Relaxed structures: Na(110) on KBr(001) (rock salt structure)

The metal film is strained to fit the substrate, and the learned potential PET-MAD placed it. DFT then relaxed the substrate's upper half and the film's two nearest planes, with the rest of the film rigid.

The strained film alone (40 Na atoms), relaxed in r2SCAN+rVV10:
40
Lattice="4.6221 9.2442 0 -9.2442 9.2442 0 0 0 30.0262" pbc="T T F"
Na -1.301 2.546 15.596
Na 2.894 8.078 15.561
Na -7.245 10.05 15.574
Na -3.494 11.876 15.591
Na -3.06 15.6 15.582
Na -0.821 6.261 15.669
Na -4.014 8.159 15.741
Na -6.791 13.672 15.661
Na -0.32 9.97 15.769
Na 0.135 13.69 15.778
Na -4.456 18.26 18.542
Na 0.61 3.469 18.576
Na -2.602 5.323 18.642
Na -5.861 7.136 18.617
Na 1.108 7.18 18.585
Na -5.374 10.856 18.558
Na 1.574 10.881 18.63
Na -1.699 12.681 18.633
Na -4.895 14.562 18.571
Na -2.145 8.999 18.656
Na -1.224 2.555 21.535
Na -0.762 6.253 21.535
Na -3.997 8.102 21.535
Na 2.936 8.102 21.535
Na -7.233 9.951 21.535
Na -0.3 9.951 21.535
Na -3.535 11.799 21.535
Na -6.77 13.648 21.535
Na 0.163 13.648 21.535
Na -3.073 15.497 21.535
Na 0.625 3.48 24.511
Na -2.611 5.328 24.511
Na -5.846 7.177 24.511
Na 1.087 7.177 24.511
Na -2.148 9.026 24.511
Na -5.384 10.875 24.511
Na 1.549 10.875 24.511
Na -1.686 12.724 24.511
Na -4.922 14.573 24.511
Na -4.459 18.27 24.511

The substrate's slab alone (18 Br and 18 K atoms), relaxed in r2SCAN+rVV10:
36
Lattice="4.6221 9.2442 0 -9.2442 9.2442 0 0 0 30.0262" pbc="T T F"
K 0.002 4.617 5.517
Br -2.311 6.929 5.5
Br 2.312 6.929 5.5
K -4.62 9.239 5.517
K 0.002 9.239 5.517
Br -6.933 11.551 5.5
Br -2.311 11.551 5.5
Br 2.311 11.551 5.5
K -4.62 13.861 5.517
K 0.002 13.861 5.517
Br -2.311 16.173 5.5
K -4.62 18.483 5.517
Br 0 0 8.8
K -2.311 2.311 8.8
Br -4.622 4.622 8.8
Br 0 4.622 8.8
K -6.933 6.933 8.8
K -2.311 6.933 8.8
K 2.311 6.933 8.8
Br -4.622 9.244 8.8
Br 0 9.244 8.8
K -6.933 11.555 8.8
K -2.311 11.555 8.8
Br -4.622 13.866 8.8
K 0.001 0.001 12.086
K -4.621 4.623 12.086
K 0.001 4.623 12.086
Br -2.316 6.932 12.097
Br 2.306 6.932 12.097
K -4.621 9.245 12.086
K 0.001 9.245 12.086
Br -6.938 11.554 12.097
Br -2.316 11.554 12.097
Br 2.306 11.554 12.097
K -4.621 13.867 12.086
Br -2.316 16.176 12.097

The strained film alone (40 Na atoms), relaxed in r2SCAN+rVV10:
40
Lattice="4.6221 9.2442 0 -9.2442 9.2442 0 0 0 30.0262" pbc="T T F"
Na -1.222 2.57 14.371
Na -0.76 6.268 14.371
Na -3.996 8.117 14.371
Na 2.937 8.117 14.371
Na -7.231 9.966 14.371
Na -0.298 9.966 14.371
Na -3.533 11.814 14.371
Na -6.769 13.663 14.371
Na 0.164 13.663 14.371
Na -3.071 15.512 14.371
Na 0.626 3.495 17.348
Na -2.609 5.344 17.348
Na -5.844 7.192 17.348
Na 1.089 7.192 17.348
Na -2.147 9.041 17.348
Na -5.382 10.89 17.348
Na 1.551 10.89 17.348
Na -1.685 12.739 17.348
Na -4.92 14.588 17.348
Na -4.458 18.285 17.348
Na -1.222 2.57 20.324
Na -0.76 6.268 20.324
Na -3.996 8.117 20.324
Na 2.937 8.117 20.324
Na -7.231 9.966 20.324
Na -0.298 9.966 20.324
Na -3.533 11.814 20.324
Na -6.769 13.663 20.324
Na 0.164 13.663 20.324
Na -3.071 15.512 20.324
Na 0.626 3.495 23.3
Na -2.609 5.344 23.3
Na -5.844 7.192 23.3
Na 1.089 7.192 23.3
Na -2.147 9.041 23.3
Na -5.382 10.89 23.3
Na 1.551 10.89 23.3
Na -1.685 12.739 23.3
Na -4.92 14.588 23.3
Na -4.458 18.285 23.3
